Relaxed surfaces of WO2 (P63/mmc)

Miller indices refer to the conventional cell with roughly a = 2.8 Å, c = 9.8 Å. A slab's termination, or an adsorbate's site, needn't be the most stable one. Unless it was free, the lattice is the bulk crystal's, which may come from another functional.

A (0001) slab (8 O and 4 W atoms), relaxed in r2SCAN+rVV10:
12
Lattice="2.8105 0 0 -1.4052 2.4339 0 0 0 32.0976" pbc="T T F"
O 1.405 0.811 7.369
W 0 1.623 8.595
O 1.405 0.811 9.821
O 0 1.623 12.34
W 1.405 0.811 13.566
O 0 1.623 14.791
O 1.405 0.811 17.307
W 0 1.623 18.532
O 1.405 0.811 19.757
O 0 1.623 22.277
W 1.405 0.811 23.502
O 0 1.623 24.729
